Relaxed structures from a DFT study of Ir on Ga's site in InGaZnO4 (P2/m)

They can include metastable forms and reference structures, such as a clean host or a free molecule. Learned potentials proposed many of the starting structures, and made any amorphous part.

A periodic cell (Ga23In24IrO96Zn24, charge +2), relaxed in HSE06:
168
Lattice="-9.4983 3.2922 -8.6329 -2.0037 -9.8765 8.6329 -7.7547 6.5843 8.6329" pbc="T T T"
O -11.443 4.933 -5.464
O -8.608 3.292 -5.328
In -10.484 -0.022 -4.272
In -7.621 1.645 -4.304
In -10.486 3.311 -4.278
O -6.628 -0.005 -3.309
O -12.398 3.29 -3.325
O -9.545 -1.663 -3.185
O -9.549 1.646 -3.197
Zn -12.444 0.002 -1.32
Zn -6.701 -0.002 -1.324
Zn -12.445 3.29 -1.326
Zn -6.691 3.292 -1.326
Zn -12.442 6.583 -1.329
Ga -9.555 -1.647 -1.231
Ga -9.554 1.644 -1.24
Ga -3.801 1.641 -1.244
Ga -9.552 4.942 -1.244
Ga -15.307 8.225 -1.249
O -10.464 -0.001 -1.067
O -10.464 3.294 -1.059
O -10.466 -3.295 -1.038
O -4.692 -0.035 -0.966
O -7.711 -1.646 -0.925
O -13.464 1.648 -0.945
O -7.709 1.645 -0.936
O -13.465 4.939 -0.93
O -9.544 -4.919 0.935
O -9.551 -1.633 0.925
O -9.551 1.641 0.916
O -3.816 1.666 0.939
O -15.288 4.912 0.933
O -9.543 4.932 0.929
O -15.277 8.225 0.945
O -12.538 -3.258 1.044
O -6.807 -3.285 1.043
O -12.539 0.01 1.033
O -6.81 0.005 1.038
O -12.541 3.284 1.041
O -6.794 3.288 1.038
O -12.542 6.578 1.047
O -3.738 -1.641 1.066
O -1.051 -0.038 1.074
Ga -7.703 -4.939 1.249
Ir -1.941 -1.648 1.204
Ga -13.452 1.645 1.242
Ga -7.718 1.656 1.24
Ga -13.44 4.927 1.232
Zn -10.559 -3.272 1.335
Ga -13.456 -1.616 1.253
Ga -7.718 -1.638 1.256
Zn -10.57 0.006 1.334
Zn -10.565 3.287 1.296
Zn -10.45 -6.578 1.352
Zn -4.883 -3.388 1.353
Zn -4.889 0.105 1.355
Zn -16.195 6.566 1.361
O -7.699 -4.937 3.19
O -13.454 -1.639 3.195
O -7.707 -1.636 3.196
O -1.929 -1.648 3.196
O -13.454 1.636 3.193
O -7.705 1.649 3.189
O -13.455 4.935 3.183
O -7.692 4.935 3.175
O -13.451 8.24 3.189
O -10.606 -3.287 3.315
O -4.853 -3.287 3.31
O -10.614 0.004 3.321
O -4.859 0.001 3.312
O -16.35 3.283 3.333
O -10.606 3.283 3.29
O -4.85 3.293 3.314
O -16.355 6.576 3.316
O -10.605 6.593 3.289
In -9.617 4.937 4.23
In -6.754 -6.582 4.331
In -9.625 -4.929 4.318
In -3.883 -4.943 4.333
In -12.501 -3.279 4.318
In -6.763 -3.289 4.325
In -15.376 -1.646 4.323
In -9.633 -1.639 4.328
In -3.901 -1.646 4.345
In -12.505 0.003 4.335
In -6.767 0.005 4.333
In -15.376 1.638 4.334
In -9.633 1.647 4.3
In -3.882 1.65 4.325
In -12.508 3.279 4.27
In -6.752 3.292 4.3
In -15.369 4.926 4.335
In -12.508 6.593 4.267
O -8.657 -6.582 5.318
O -2.904 -6.598 5.327
O -14.399 -3.299 5.316
O -8.657 -3.286 5.322
O -2.899 -3.29 5.309
O -14.402 -0.003 5.334
O -8.667 0.021 5.335
O -14.376 3.286 5.335
O -8.667 3.312 5.307
O -11.554 -4.927 5.44
O -5.806 -4.936 5.439
O -11.558 -1.639 5.449
O -5.813 -1.642 5.441
O -5.815 1.656 5.447
O -11.538 4.937 5.397
O -5.795 -8.259 5.46
O -17.314 1.624 5.457
O -11.545 1.676 5.466
Zn -8.675 3.258 7.244
Zn -8.675 6.613 7.244
Zn -2.943 -6.577 7.315
Zn -8.692 -3.291 7.309
Zn -14.445 0 7.318
Zn -8.693 -0.006 7.319
Zn -14.455 3.293 7.315
Ga -11.59 4.938 7.254
Ga -5.805 -4.936 7.388
Ga -11.554 -1.642 7.39
Ga -5.809 -1.649 7.396
Ga -17.31 1.648 7.394
Ga -5.808 1.637 7.39
Ga -11.553 1.653 7.394
O -6.708 -6.592 7.583
O -12.467 -3.289 7.596
O -6.716 -3.294 7.584
O -18.235 -0.006 7.646
O -12.459 0.012 7.597
O -6.72 -0.002 7.589
O -6.735 3.289 7.642
O -9.714 -4.938 7.704
O -3.964 -4.938 7.693
O -15.472 -1.65 7.708
O -9.714 -1.645 7.71
O -15.468 1.646 7.715
O -12.445 3.327 7.676
O -3.954 -8.255 7.779
O -9.704 1.67 7.788
O -9.749 4.934 7.786
O -5.793 -4.933 9.557
O -5.791 -1.653 9.559
O -11.543 -1.647 9.565
O -11.566 1.629 9.585
O -8.786 -3.303 9.676
O -14.547 0.002 9.671
O -8.781 -0.032 9.688
O -8.801 3.325 9.726
Ga -4 -8.128 9.894
Ga -9.703 -4.942 9.852
Zn -12.564 -3.297 9.926
Ga -9.703 -1.675 9.877
Ga -15.432 -1.65 9.871
Ga -9.747 1.543 9.904
Zn -6.836 -6.546 9.961
Zn -6.812 -3.292 9.961
Zn -12.583 -0.033 9.967
Zn -6.802 -0.023 9.98
O -9.705 -1.655 11.828
O -9.698 1.642 11.815
O -6.851 -3.297 11.952
O -12.613 0 11.954
In -8.752 -3.3 12.934
In -11.632 -1.648 12.932
In -8.752 -0.018 12.965
O -10.669 -3.315 13.94
O -7.825 -4.944 14.086

A periodic cell (Ga23In24IrO96Zn24, charge +1, net moment 1 μB), relaxed in HSE06:
168
Lattice="-9.4983 3.2922 -8.6329 -2.0037 -9.8765 8.6329 -7.7547 6.5843 8.6329" pbc="T T T"
O -11.459 4.966 -5.424
O -8.608 3.297 -5.332
In -10.483 -0.023 -4.278
In -7.625 1.646 -4.319
In -10.485 3.312 -4.288
O -6.638 -0.003 -3.31
O -12.394 3.287 -3.32
O -9.541 -1.659 -3.177
O -9.54 1.647 -3.188
Zn -12.441 0.01 -1.323
Zn -6.685 0 -1.324
Ga -3.808 1.661 -1.257
Zn -12.44 3.289 -1.324
Zn -6.694 3.295 -1.334
Zn -12.452 6.586 -1.313
Ga -9.548 -1.644 -1.227
Ga -9.545 1.646 -1.239
Ga -9.554 4.94 -1.24
Ga -15.325 8.226 -1.24
O -10.461 0.002 -1.054
O -10.467 -3.287 -1.035
O -4.689 -0.011 -1.002
O -10.461 3.291 -1.05
O -7.702 -1.644 -0.922
O -7.701 1.644 -0.928
O -13.464 1.652 -0.936
O -13.464 4.932 -0.93
O -9.539 -4.917 0.934
O -9.536 -1.635 0.927
O -3.711 -1.624 0.946
O -9.538 1.643 0.923
O -3.809 1.685 0.934
O -15.287 4.909 0.938
O -9.546 4.934 0.932
O -15.32 8.225 0.944
O -6.774 -3.286 1.039
O -12.543 -3.244 1.043
O -12.537 0.015 1.042
O -6.777 0.002 1.042
O -1.075 0.123 1.048
O -12.538 3.288 1.046
O -6.793 3.29 1.045
O -12.553 6.581 1.045
Ga -7.694 -4.932 1.241
Ir -1.843 -1.662 1.193
Ga -7.694 -1.642 1.242
Ga -13.454 1.65 1.247
Ga -7.699 1.646 1.241
Ga -13.445 4.928 1.243
Zn -10.527 -6.558 1.327
Zn -10.562 -3.272 1.328
Zn -4.809 -3.334 1.321
Ga -13.46 -1.61 1.254
Zn -10.561 0.005 1.329
Zn -4.818 0.06 1.329
Zn -10.56 3.285 1.313
Zn -16.264 6.547 1.341
O -7.697 -4.932 3.182
O -1.882 -1.653 3.203
O -13.461 -1.634 3.199
O -7.697 -1.644 3.184
O -13.459 1.644 3.195
O -7.7 1.643 3.188
O -13.447 4.933 3.195
O -7.7 4.932 3.187
O -13.462 8.232 3.183
O -10.612 -3.286 3.312
O -4.835 -3.281 3.294
O -10.611 0.001 3.315
O -4.838 -0.002 3.303
O -16.355 3.285 3.332
O -10.605 3.284 3.305
O -4.855 3.298 3.322
O -16.354 6.573 3.316
O -10.609 6.583 3.304
In -6.759 -6.581 4.313
In -9.626 -4.93 4.308
In -3.88 -4.942 4.324
In -12.507 -3.275 4.334
In -6.749 -3.288 4.307
In -15.384 -1.642 4.329
In -9.629 -1.645 4.314
In -3.875 -1.645 4.323
In -12.509 0.003 4.325
In -6.751 -0.003 4.31
In -15.379 1.642 4.334
In -9.63 1.639 4.311
In -3.88 1.653 4.332
In -12.503 3.284 4.299
In -6.755 3.288 4.31
In -15.372 4.929 4.332
In -9.621 4.934 4.274
In -12.508 6.588 4.294
O -8.659 -6.581 5.309
O -2.908 -6.593 5.327
O -14.41 -3.284 5.335
O -8.649 -3.29 5.311
O -2.897 -3.286 5.313
O -14.408 0 5.336
O -8.651 -0.001 5.315
O -14.385 3.29 5.337
O -8.661 3.293 5.315
O -5.819 -8.242 5.438
O -11.55 -4.928 5.445
O -5.804 -4.932 5.429
O -11.556 -1.639 5.447
O -5.799 -1.645 5.431
O -5.809 1.643 5.442
O -11.562 1.657 5.448
O -11.529 4.936 5.44
O -17.312 1.631 5.461
Zn -2.949 -6.561 7.312
Zn -8.695 -3.3 7.298
Zn -14.456 -0.005 7.321
Zn -8.696 -0.03 7.301
Zn -8.681 3.219 7.274
Zn -14.438 3.295 7.32
Ga -11.546 4.941 7.334
Zn -8.689 6.643 7.28
Ga -5.808 -4.929 7.379
Ga -11.559 -1.65 7.391
Ga -5.806 -1.649 7.384
Ga -11.557 1.633 7.385
Ga -5.805 1.629 7.387
Ga -17.308 1.654 7.401
O -6.72 -6.574 7.574
O -12.474 -3.294 7.594
O -6.719 -3.289 7.579
O -18.232 0.005 7.631
O -12.473 -0.004 7.595
O -6.72 -0.008 7.587
O -12.438 3.308 7.648
O -6.724 3.276 7.619
O -3.978 -8.205 7.697
O -9.717 -4.941 7.705
O -3.97 -4.919 7.694
O -9.719 -1.664 7.704
O -15.489 -1.647 7.721
O -9.722 1.612 7.703
O -15.464 1.652 7.714
O -9.673 4.926 7.768
O -5.798 -4.928 9.561
O -11.548 -1.655 9.566
O -5.793 -1.654 9.563
O -11.553 1.616 9.576
O -8.79 -3.31 9.683
O -8.787 -0.054 9.688
O -14.557 -0.004 9.674
O -8.802 3.154 9.686
Ga -3.995 -8.123 9.916
Ga -9.707 -4.946 9.868
Zn -12.574 -3.298 9.945
Ga -9.71 -1.685 9.885
Ga -15.468 -1.649 9.871
Ga -9.736 1.531 9.921
Zn -6.833 -6.549 9.966
Zn -6.816 -3.289 9.966
Zn -12.586 -0.028 9.961
Zn -6.81 -0.023 9.975
O -9.712 -1.661 11.835
O -9.708 1.618 11.847
O -12.614 -0.004 11.948
O -6.86 -3.293 11.957
In -8.76 -3.299 12.949
In -11.639 -1.649 12.949
In -8.757 -0.018 12.973
O -10.669 -3.308 13.954
O -7.828 -4.942 14.09

A periodic cell (Ga23In24IrO96Zn24, net moment 2 μB), relaxed in HSE06:
168
Lattice="-9.4983 3.2922 -8.6329 -2.0037 -9.8765 8.6329 -7.7547 6.5843 8.6329" pbc="T T T"
O -11.456 4.959 -5.43
O -8.599 3.295 -5.323
In -10.486 -0.011 -4.293
In -7.623 1.646 -4.322
In -10.486 3.305 -4.297
O -6.653 -0.002 -3.314
O -12.395 3.292 -3.317
O -9.547 -1.652 -3.183
O -9.537 1.647 -3.181
Zn -12.441 0.015 -1.327
Zn -6.693 0.008 -1.325
Ga -3.816 1.671 -1.267
Zn -12.439 3.294 -1.326
Zn -6.698 3.296 -1.335
Zn -12.446 6.583 -1.321
Ga -9.549 -1.644 -1.236
Ga -9.549 1.65 -1.24
Ga -9.553 4.938 -1.242
Ga -15.309 8.227 -1.241
O -4.718 0.032 -1.073
O -10.462 3.294 -1.05
O -10.465 -3.289 -1.041
O -10.462 0.003 -1.045
O -7.704 -1.644 -0.928
O -13.465 1.655 -0.933
O -7.709 1.653 -0.924
O -13.457 4.934 -0.936
O -3.902 -1.643 0.834
O -9.536 -4.925 0.927
O -9.539 -1.641 0.925
O -9.546 1.652 0.929
O -3.806 1.671 0.933
O -15.277 4.92 0.936
O -9.546 4.936 0.934
O -15.301 8.226 0.932
O -6.793 -3.296 1.036
O -12.545 -3.243 1.038
O -12.54 0.018 1.044
O -6.799 0.009 1.047
O -0.996 0.181 0.987
O -12.535 3.294 1.045
O -12.542 6.58 1.044
O -6.798 3.295 1.052
Ga -7.698 -4.938 1.238
Ga -13.461 -1.612 1.244
Ga -7.695 -1.645 1.236
Ir -1.824 -1.65 1.192
Ga -13.455 1.657 1.248
Ga -7.705 1.651 1.247
Zn -10.542 -6.572 1.326
Zn -10.564 -3.285 1.318
Zn -4.816 -3.311 1.317
Zn -10.559 0.004 1.32
Zn -4.82 0.023 1.317
Zn -10.562 3.293 1.338
Ga -13.442 4.934 1.255
Zn -16.289 6.564 1.33
O -7.698 -4.934 3.184
O -13.461 -1.637 3.19
O -7.695 -1.649 3.181
O -1.891 -1.646 3.225
O -7.704 1.649 3.195
O -13.458 1.654 3.191
O -13.439 4.936 3.203
O -7.709 4.935 3.204
O -13.456 8.225 3.186
O -10.61 -3.292 3.305
O -4.841 -3.286 3.303
O -10.603 -0.002 3.306
O -4.841 -0.001 3.304
O -16.361 3.292 3.313
O -10.604 3.293 3.325
O -4.86 3.296 3.317
O -16.353 6.579 3.313
O -10.606 6.577 3.324
In -6.756 -6.581 4.299
In -9.625 -4.934 4.308
In -3.878 -4.938 4.315
In -12.506 -3.282 4.322
In -6.747 -3.289 4.307
In -15.386 -1.643 4.319
In -9.628 -1.649 4.304
In -3.868 -1.644 4.311
In -12.509 0 4.304
In -6.748 -0.003 4.304
In -15.382 1.646 4.316
In -9.629 1.64 4.324
In -3.878 1.651 4.32
In -12.501 3.292 4.335
In -6.757 3.289 4.326
In -15.377 4.935 4.316
In -9.628 4.936 4.332
In -12.503 6.583 4.332
O -8.653 -6.581 5.311
O -2.903 -6.581 5.32
O -14.408 -3.285 5.324
O -8.649 -3.293 5.309
O -2.898 -3.287 5.317
O -14.407 0.001 5.318
O -8.645 -0.013 5.308
O -14.408 3.292 5.321
O -8.656 3.286 5.339
O -5.818 -8.217 5.423
O -11.55 -4.93 5.442
O -5.805 -4.933 5.431
O -11.556 -1.645 5.435
O -5.798 -1.645 5.434
O -17.308 1.647 5.446
O -11.565 1.63 5.424
O -5.803 1.637 5.438
O -11.538 4.937 5.476
Zn -2.949 -6.556 7.306
Zn -8.698 -3.303 7.298
Zn -14.454 -0.007 7.304
Zn -8.698 -0.032 7.296
Zn -8.686 3.229 7.324
Zn -14.446 3.288 7.31
Zn -8.69 6.642 7.326
Ga -5.811 -4.926 7.377
Ga -11.56 -1.657 7.381
Ga -5.806 -1.644 7.382
Ga -17.305 1.65 7.392
Ga -11.568 1.621 7.368
Ga -5.798 1.636 7.386
Ga -11.577 4.939 7.424
O -6.727 -6.564 7.582
O -12.471 -3.298 7.585
O -6.722 -3.285 7.581
O -18.207 0.002 7.589
O -12.477 -0.02 7.588
O -6.719 -0.003 7.589
O -12.469 3.26 7.559
O -6.701 3.28 7.586
O -3.991 -8.182 7.665
O -9.718 -4.941 7.702
O -3.972 -4.912 7.695
O -9.722 -1.669 7.697
O -15.47 -1.65 7.709
O -15.464 1.642 7.7
O -9.737 1.592 7.663
O -9.677 4.934 7.759
O -5.801 -4.927 9.562
O -11.551 -1.66 9.567
O -5.796 -1.649 9.562
O -11.556 1.625 9.564
O -8.744 3.108 9.617
O -8.796 -3.31 9.684
O -8.797 -0.052 9.68
O -14.552 -0.005 9.678
Ga -3.983 -8.144 9.899
Ga -9.711 -4.945 9.889
Ga -15.46 -1.651 9.875
Ga -9.714 -1.68 9.888
Ga -9.73 1.558 9.901
Zn -6.828 -6.565 9.96
Zn -12.571 -3.299 9.969
Zn -6.82 -3.287 9.962
Zn -12.577 -0.018 9.953
Zn -6.817 -0.007 9.956
O -9.714 -1.66 11.836
O -9.709 1.63 11.837
O -6.866 -3.29 11.95
O -12.606 -0.001 11.941
In -8.762 -3.296 12.964
In -11.637 -1.646 12.96
In -8.758 -0.008 12.958
O -10.664 -3.295 13.974
O -7.813 -4.94 14.079

A periodic cell (Ga23In24IrO96Zn24, charge +2), relaxed in DD-r2SCAN (24.7% exact exchange):
168
Lattice="-9.4467 3.2725 -8.5453 -1.9887 -9.8174 8.5453 -7.7065 6.545 8.5453" pbc="T T T"
O -11.378 4.901 -5.404
O -8.563 3.273 -5.271
In -7.579 1.636 -4.257
In -10.425 -0.022 -4.215
In -10.426 3.292 -4.222
O -6.589 -0.004 -3.269
O -12.329 3.272 -3.279
O -9.494 1.637 -3.153
O -9.49 -1.655 -3.144
Zn -12.371 0 -1.291
Zn -6.658 -0.002 -1.3
Zn -12.373 3.272 -1.297
Zn -6.649 3.273 -1.301
Zn -12.37 6.546 -1.305
Ga -9.501 -1.638 -1.208
Ga -9.499 1.634 -1.215
Ga -3.779 1.63 -1.223
Ga -9.499 4.914 -1.221
Ga -15.223 8.177 -1.227
O -10.407 -3.276 -1.02
O -10.403 -0.002 -1.049
O -10.403 3.275 -1.039
O -7.666 -1.637 -0.914
O -4.661 -0.038 -0.95
O -13.389 1.638 -0.933
O -7.664 1.634 -0.923
O -13.391 4.912 -0.918
O -9.487 -4.89 0.93
O -9.493 -1.624 0.919
O -9.492 1.63 0.91
O -3.789 1.653 0.935
O -15.201 4.884 0.926
O -9.485 4.904 0.924
O -15.191 8.177 0.938
O -6.766 -3.265 1.032
O -12.464 -3.241 1.035
O -12.466 0.009 1.02
O -6.767 0.004 1.027
O -12.47 3.266 1.028
O -6.752 3.268 1.025
O -12.472 6.541 1.035
O -3.718 -1.631 1.074
O -1.041 -0.034 1.068
Ga -7.656 -4.908 1.234
Ga -13.375 -1.608 1.237
Ga -7.67 -1.629 1.24
Ir -1.927 -1.638 1.198
Ga -13.373 1.635 1.224
Ga -7.668 1.645 1.223
Ga -13.363 4.899 1.214
Zn -10.398 -6.537 1.334
Zn -4.853 -3.361 1.334
Zn -10.499 -3.253 1.316
Zn -10.51 0.005 1.313
Zn -4.857 0.097 1.336
Zn -10.506 3.268 1.272
Zn -16.11 6.527 1.341
O -13.378 4.906 3.148
O -7.642 4.906 3.138
O -7.653 -4.907 3.158
O -13.374 -1.629 3.162
O -7.66 -1.626 3.164
O -1.915 -1.638 3.18
O -13.375 1.625 3.158
O -7.657 1.638 3.154
O -10.544 3.262 3.249
O -10.543 6.557 3.248
O -13.374 8.194 3.155
O -10.543 -3.267 3.282
O -4.823 -3.266 3.278
O -10.552 0.004 3.285
O -4.828 0 3.281
O -16.254 3.264 3.298
O -4.819 3.273 3.28
O -16.261 6.538 3.285
In -12.434 3.26 4.223
In -9.56 4.909 4.178
In -12.434 6.555 4.22
In -6.713 -6.543 4.292
In -9.568 -4.899 4.278
In -3.858 -4.913 4.294
In -12.427 -3.259 4.277
In -6.721 -3.269 4.285
In -15.286 -1.636 4.283
In -9.576 -1.629 4.287
In -3.877 -1.635 4.312
In -12.431 0.004 4.293
In -6.726 0.005 4.292
In -15.286 1.629 4.293
In -9.576 1.638 4.254
In -3.858 1.64 4.287
In -6.711 3.273 4.257
In -15.279 4.897 4.295
O -2.886 -6.56 5.279
O -8.604 -6.542 5.272
O -14.314 -3.278 5.27
O -8.605 -3.265 5.275
O -2.882 -3.271 5.267
O -14.316 -0.003 5.286
O -8.615 0.023 5.286
O -14.289 3.267 5.286
O -8.616 3.295 5.252
O -11.469 4.908 5.337
O -5.759 -8.211 5.408
O -11.485 -4.894 5.394
O -5.771 -4.907 5.391
O -11.489 -1.628 5.4
O -5.78 -1.631 5.394
O -17.214 1.614 5.407
O -5.781 1.648 5.398
O -11.477 1.669 5.414
Zn -8.637 -3.27 7.246
Zn -8.624 3.242 7.173
Ga -11.521 4.909 7.178
Zn -8.623 6.571 7.174
Zn -2.922 -6.54 7.251
Ga -5.77 -4.907 7.323
Ga -11.487 -1.63 7.324
Ga -5.776 -1.639 7.331
Zn -14.358 0.001 7.255
Zn -8.639 -0.003 7.254
Ga -17.209 1.638 7.328
Ga -11.484 1.645 7.327
Ga -5.776 1.629 7.325
Zn -14.365 3.273 7.251
O -6.665 -6.555 7.513
O -12.393 -3.267 7.527
O -6.674 -3.275 7.515
O -12.383 0.015 7.526
O -6.679 -0.001 7.519
O -9.655 -4.908 7.628
O -3.939 -4.912 7.619
O -15.384 -1.638 7.631
O -9.656 -1.633 7.633
O -18.131 -0.005 7.574
O -15.378 1.638 7.637
O -12.367 3.312 7.604
O -6.697 3.271 7.57
O -3.928 -8.208 7.701
O -9.646 1.664 7.709
O -9.694 4.906 7.7
O -5.754 -4.905 9.464
O -11.47 -1.633 9.47
O -5.754 -1.643 9.465
O -11.492 1.624 9.492
O -8.731 -3.281 9.576
O -14.46 0.004 9.571
O -8.727 -0.028 9.589
O -8.744 3.302 9.63
Ga -9.639 -4.912 9.746
Ga -3.969 -8.083 9.793
Zn -12.49 -3.273 9.815
Ga -9.641 -1.663 9.772
Ga -15.341 -1.637 9.767
Ga -9.682 1.538 9.802
Zn -6.791 -6.51 9.854
Zn -6.77 -3.273 9.854
Zn -12.508 -0.028 9.859
Zn -6.761 -0.022 9.872
O -9.643 -1.643 11.705
O -9.636 1.635 11.699
O -6.806 -3.276 11.829
O -12.537 0.003 11.831
In -8.696 -3.279 12.803
In -11.56 -1.638 12.799
In -8.697 -0.017 12.836
O -10.604 -3.296 13.798
O -7.776 -4.913 13.948

A periodic cell (Ga23In24IrO96Zn24, charge +1, net moment 1 μB), relaxed in DD-r2SCAN (24.7% exact exchange):
168
Lattice="-9.4467 3.2725 -8.5453 -1.9887 -9.8174 8.5453 -7.7065 6.545 8.5453" pbc="T T T"
O -11.394 4.934 -5.371
O -8.562 3.278 -5.278
In -7.583 1.636 -4.273
In -10.423 -0.024 -4.226
In -10.426 3.294 -4.236
O -6.599 -0.003 -3.273
O -12.324 3.27 -3.277
O -9.486 -1.652 -3.14
O -9.485 1.638 -3.148
Zn -12.366 0.01 -1.297
Zn -6.642 -0.001 -1.303
Zn -12.366 3.272 -1.298
Zn -6.654 3.274 -1.311
Zn -12.38 6.549 -1.292
Ga -9.493 -1.636 -1.208
Ga -9.49 1.635 -1.218
Ga -3.788 1.651 -1.238
Ga -9.501 4.912 -1.22
Ga -15.24 8.178 -1.223
O -10.406 -3.268 -1.02
O -10.399 0 -1.039
O -4.659 -0.014 -0.989
O -10.399 3.272 -1.034
O -7.657 -1.635 -0.913
O -13.388 1.642 -0.927
O -7.656 1.632 -0.918
O -13.388 4.905 -0.921
O -9.48 -4.887 0.926
O -9.477 -1.626 0.919
O -3.69 -1.615 0.942
O -9.48 1.632 0.914
O -3.784 1.672 0.925
O -15.197 4.881 0.928
O -9.489 4.907 0.924
O -15.232 8.177 0.937
O -6.733 -3.266 1.027
O -12.469 -3.225 1.03
O -12.462 0.015 1.027
O -6.735 0 1.029
O -1.06 0.128 1.034
O -12.464 3.27 1.031
O -6.753 3.27 1.03
O -12.481 6.544 1.031
Ga -7.646 -4.901 1.224
Ir -1.827 -1.651 1.183
Ga -13.379 -1.6 1.234
Ga -7.646 -1.632 1.225
Ga -13.373 1.641 1.227
Ga -7.65 1.635 1.222
Ga -13.365 4.9 1.223
Zn -10.468 -6.516 1.308
Zn -10.501 -3.253 1.307
Zn -4.78 -3.309 1.302
Zn -10.5 0.004 1.307
Zn -4.788 0.054 1.309
Zn -10.499 3.266 1.29
Zn -16.173 6.508 1.32
O -7.65 -4.902 3.149
O -13.384 8.185 3.149
O -13.381 -1.624 3.163
O -7.65 -1.635 3.15
O -1.869 -1.643 3.183
O -13.379 1.634 3.158
O -7.652 1.632 3.152
O -13.369 4.905 3.157
O -7.652 4.903 3.15
O -10.549 -3.267 3.276
O -4.805 -3.26 3.261
O -10.548 0 3.278
O -4.807 -0.003 3.269
O -16.258 3.266 3.293
O -10.541 3.264 3.264
O -4.824 3.277 3.283
O -16.26 6.535 3.281
O -10.546 6.546 3.264
In -9.563 4.905 4.225
In -12.433 6.549 4.247
In -6.718 -6.542 4.271
In -9.568 -4.9 4.266
In -3.855 -4.912 4.282
In -12.432 -3.255 4.289
In -6.707 -3.268 4.265
In -15.294 -1.632 4.284
In -9.571 -1.635 4.272
In -3.851 -1.635 4.288
In -12.435 0.003 4.281
In -6.709 -0.002 4.268
In -15.288 1.633 4.288
In -9.572 1.63 4.266
In -3.855 1.643 4.289
In -12.429 3.265 4.251
In -6.714 3.269 4.266
In -15.281 4.9 4.288
O -2.888 -6.554 5.276
O -8.607 -6.541 5.261
O -14.324 -3.263 5.284
O -8.597 -3.27 5.262
O -2.878 -3.269 5.268
O -14.322 0 5.284
O -8.598 0 5.265
O -14.298 3.27 5.284
O -8.609 3.275 5.262
O -5.783 -8.193 5.386
O -11.481 -4.895 5.396
O -5.769 -4.902 5.379
O -11.487 -1.628 5.395
O -5.765 -1.635 5.383
O -17.21 1.622 5.407
O -11.494 1.649 5.395
O -5.774 1.635 5.391
O -11.461 4.907 5.38
Zn -2.926 -6.521 7.246
Zn -8.639 -3.28 7.234
Zn -8.641 -0.029 7.236
Zn -8.628 3.2 7.206
Zn -8.635 6.605 7.211
Ga -5.773 -4.9 7.312
Ga -11.492 -1.638 7.322
Ga -5.771 -1.639 7.318
Zn -14.368 -0.004 7.254
Ga -17.206 1.644 7.331
Ga -11.491 1.625 7.315
Ga -5.771 1.621 7.319
Zn -14.347 3.275 7.252
Ga -11.475 4.912 7.258
O -6.678 -6.535 7.502
O -12.399 -3.272 7.522
O -6.677 -3.27 7.508
O -12.399 -0.002 7.521
O -6.678 -0.007 7.515
O -6.683 3.258 7.544
O -3.953 -8.155 7.619
O -9.658 -4.911 7.627
O -3.945 -4.89 7.617
O -9.662 -1.654 7.625
O -15.4 -1.636 7.641
O -18.123 0.006 7.555
O -15.372 1.644 7.634
O -9.666 1.602 7.625
O -12.361 3.292 7.571
O -9.616 4.898 7.676
O -5.758 -4.899 9.465
O -11.476 -1.642 9.469
O -5.754 -1.644 9.466
O -11.483 1.609 9.479
O -8.735 -3.289 9.58
O -8.732 -0.053 9.585
O -14.47 -0.003 9.572
O -8.741 3.131 9.584
Ga -3.966 -8.074 9.808
Ga -9.645 -4.916 9.761
Zn -12.5 -3.275 9.834
Ga -9.649 -1.674 9.778
Ga -15.375 -1.637 9.766
Ga -9.674 1.523 9.812
Zn -6.791 -6.512 9.856
Zn -6.775 -3.27 9.855
Zn -12.512 -0.025 9.852
Zn -6.769 -0.022 9.864
O -9.65 -1.65 11.71
O -9.647 1.611 11.724
O -6.815 -3.272 11.83
O -12.536 -0.002 11.824
In -8.704 -3.279 12.816
In -11.566 -1.638 12.816
In -8.7 -0.018 12.84
O -10.602 -3.288 13.813
O -7.778 -4.912 13.948
